Relaxed structures: In(101) on Sn-ended Ti2SnC(0001) (211 MAX structure)

The metal film is strained to fit the substrate, and the learned potential PET-MAD placed it. DFT then relaxed the substrate's upper half and the film's two nearest planes, with the rest of the film rigid.

The substrate's slab alone (18 C, 18 Sn and 36 Ti atoms), relaxed in r2SCAN+rVV10:
72
Lattice="-1.5781 8.1998 0 -9.4684 0 0 0 0 33.6802" pbc="T T F"
Ti -9.468 1.822 5.5
Ti -6.312 1.822 5.5
Ti -3.156 1.822 5.5
Ti -7.89 4.556 5.5
Ti -4.734 4.556 5.5
Ti -1.578 4.556 5.5
Ti -9.468 7.289 5.5
Ti -6.312 7.289 5.5
Ti -3.156 7.289 5.5
C -6.312 0 6.545
C -3.156 0 6.545
C 0 0 6.545
C -7.89 2.733 6.545
C -4.734 2.733 6.545
C -1.578 2.733 6.545
C -9.468 5.467 6.545
C -6.312 5.467 6.545
C -3.156 5.467 6.545
Ti -7.89 0.911 7.696
Ti -4.734 0.911 7.696
Ti -1.578 0.911 7.696
Ti -9.468 3.645 7.696
Ti -6.312 3.645 7.696
Ti -3.156 3.645 7.696
Ti -7.89 6.378 7.696
Ti -4.734 6.378 7.696
Ti -1.578 6.378 7.696
Sn -9.468 1.822 10.012
Sn -6.312 1.822 10.012
Sn -3.156 1.822 10.012
Sn -7.89 4.556 10.012
Sn -4.734 4.556 10.012
Sn -1.578 4.556 10.012
Sn -9.468 7.289 10.012
Sn -6.312 7.289 10.012
Sn -3.156 7.289 10.012
Ti -7.892 0.909 12.326
Ti -4.735 0.91 12.323
Ti -1.577 0.911 12.327
Ti -9.47 3.647 12.326
Ti -6.312 3.644 12.321
Ti -3.155 3.647 12.326
Ti -7.894 6.378 12.326
Ti -4.731 6.378 12.325
Ti -1.578 6.378 12.332
C -9.467 0.002 13.45
C -6.314 0 13.445
C -3.153 0 13.443
C -7.889 2.734 13.44
C -4.734 2.735 13.44
C -1.577 2.739 13.446
C -6.311 5.467 13.438
C -3.156 5.468 13.449
C -9.468 5.468 13.451
Ti -9.463 1.827 14.544
Ti -6.31 1.827 14.545
Ti -3.158 1.827 14.542
Ti -7.885 4.556 14.542
Ti -4.734 4.557 14.545
Ti -6.31 7.289 14.541
Ti -1.578 4.559 14.557
Ti -9.464 7.295 14.558
Ti -3.157 7.294 14.555
Sn -7.886 0.925 17.04
Sn -4.734 0.913 17.015
Sn -1.583 0.923 17.013
Sn -9.472 3.645 17.006
Sn -6.315 3.659 17.041
Sn -3.161 3.651 17.029
Sn -7.886 6.379 17.019
Sn -4.737 6.388 17.014
Sn -1.576 6.388 17.172

The strained film alone (32 In atoms), relaxed in r2SCAN+rVV10:
32
Lattice="-1.5781 8.1998 0 -9.4684 0 0 0 0 33.6802" pbc="T T F"
In -4.739 0.924 19.849
In -4.702 6.315 19.942
In -1.596 0.782 19.97
In -7.919 6.441 20.038
In -8.031 0.844 20.079
In -6.231 3.598 20.12
In -9.393 3.74 20.117
In -2.971 3.708 20.065
In -3.51 6.754 22.739
In -4.791 0.554 22.847
In -7.72 2.618 22.808
In -4.314 3.641 22.836
In -0.95 4.724 22.831
In -6.845 5.655 22.81
In -9.646 7.662 22.812
In -1.482 1.641 22.86
In -2.981 0.263 25.434
In -9.096 1.288 25.434
In -5.743 2.313 25.434
In -2.389 3.338 25.434
In -8.504 4.363 25.434
In -5.151 5.388 25.434
In -1.797 6.413 25.434
In -7.912 7.438 25.434
In -7.256 0.979 28.133
In -3.902 2.004 28.133
In -10.017 3.029 28.133
In -6.664 4.054 28.133
In -3.31 5.079 28.133
In -9.425 6.104 28.133
In -6.072 7.129 28.133
In -2.719 8.154 28.133

The substrate's slab alone (18 C, 18 Sn and 36 Ti atoms), relaxed in r2SCAN+rVV10:
72
Lattice="-1.5781 8.1998 0 -9.4684 0 0 0 0 33.6802" pbc="T T F"
Ti -9.468 1.822 5.5
Ti -6.312 1.822 5.5
Ti -3.156 1.822 5.5
Ti -7.89 4.556 5.5
Ti -4.734 4.556 5.5
Ti -1.578 4.556 5.5
Ti -9.468 7.289 5.5
Ti -6.312 7.289 5.5
Ti -3.156 7.289 5.5
C -6.312 0 6.545
C -3.156 0 6.545
C 0 0 6.545
C -7.89 2.733 6.545
C -4.734 2.733 6.545
C -1.578 2.733 6.545
C -9.468 5.467 6.545
C -6.312 5.467 6.545
C -3.156 5.467 6.545
Ti -7.89 0.911 7.696
Ti -4.734 0.911 7.696
Ti -1.578 0.911 7.696
Ti -9.468 3.645 7.696
Ti -6.312 3.645 7.696
Ti -3.156 3.645 7.696
Ti -7.89 6.378 7.696
Ti -4.734 6.378 7.696
Ti -1.578 6.378 7.696
Sn -9.468 1.822 10.012
Sn -6.312 1.822 10.012
Sn -3.156 1.822 10.012
Sn -7.89 4.556 10.012
Sn -4.734 4.556 10.012
Sn -1.578 4.556 10.012
Sn -9.468 7.289 10.012
Sn -6.312 7.289 10.012
Sn -3.156 7.289 10.012
Ti -7.89 0.911 12.323
Ti -4.734 0.911 12.323
Ti -1.578 0.911 12.323
Ti -9.468 3.644 12.323
Ti -6.312 3.644 12.323
Ti -3.156 3.644 12.323
Ti -7.89 6.378 12.323
Ti -4.734 6.378 12.323
Ti -1.578 6.378 12.323
C -6.312 0 13.44
C -3.156 0 13.44
C 0 0 13.44
C -7.891 2.733 13.44
C -4.734 2.733 13.44
C -1.578 2.733 13.44
C -9.469 5.467 13.44
C -6.312 5.467 13.44
C -3.156 5.467 13.44
Ti -9.468 1.822 14.539
Ti -6.312 1.822 14.539
Ti -3.156 1.822 14.539
Ti -7.89 4.556 14.539
Ti -4.734 4.556 14.539
Ti -1.578 4.556 14.539
Ti -9.468 7.289 14.539
Ti -6.312 7.289 14.539
Ti -3.156 7.289 14.539
Sn -7.885 0.914 17.037
Sn -4.729 0.914 17.037
Sn -1.573 0.914 17.037
Sn -9.463 3.647 17.037
Sn -6.307 3.647 17.037
Sn -3.151 3.647 17.037
Sn -7.885 6.381 17.037
Sn -4.729 6.381 17.037
Sn -1.573 6.381 17.037

The strained film alone (32 In atoms), relaxed in r2SCAN+rVV10:
32
Lattice="-1.5781 8.1998 0 -9.4684 0 0 0 0 33.6802" pbc="T T F"
In -5.616 0.793 19.413
In -2.263 1.818 19.413
In -8.378 2.843 19.413
In -5.024 3.868 19.413
In -1.671 4.893 19.413
In -7.786 5.918 19.413
In -4.433 6.943 19.413
In -10.547 7.968 19.413
In -3.82 0.52 22.102
In -0.467 1.545 22.102
In -6.582 2.57 22.102
In -3.228 3.595 22.102
In -9.343 4.62 22.102
In -5.99 5.645 22.102
In -2.636 6.67 22.102
In -8.752 7.695 22.102
In -1.984 0.198 24.692
In -8.099 1.223 24.692
In -4.746 2.248 24.692
In -1.392 3.273 24.692
In -7.507 4.298 24.692
In -4.154 5.323 24.692
In -10.269 6.348 24.692
In -6.915 7.372 24.692
In -6.259 0.914 27.391
In -2.905 1.939 27.391
In -9.02 2.964 27.391
In -5.667 3.989 27.391
In -2.313 5.014 27.391
In -8.428 6.039 27.391
In -5.075 7.064 27.391
In -1.722 8.089 27.391
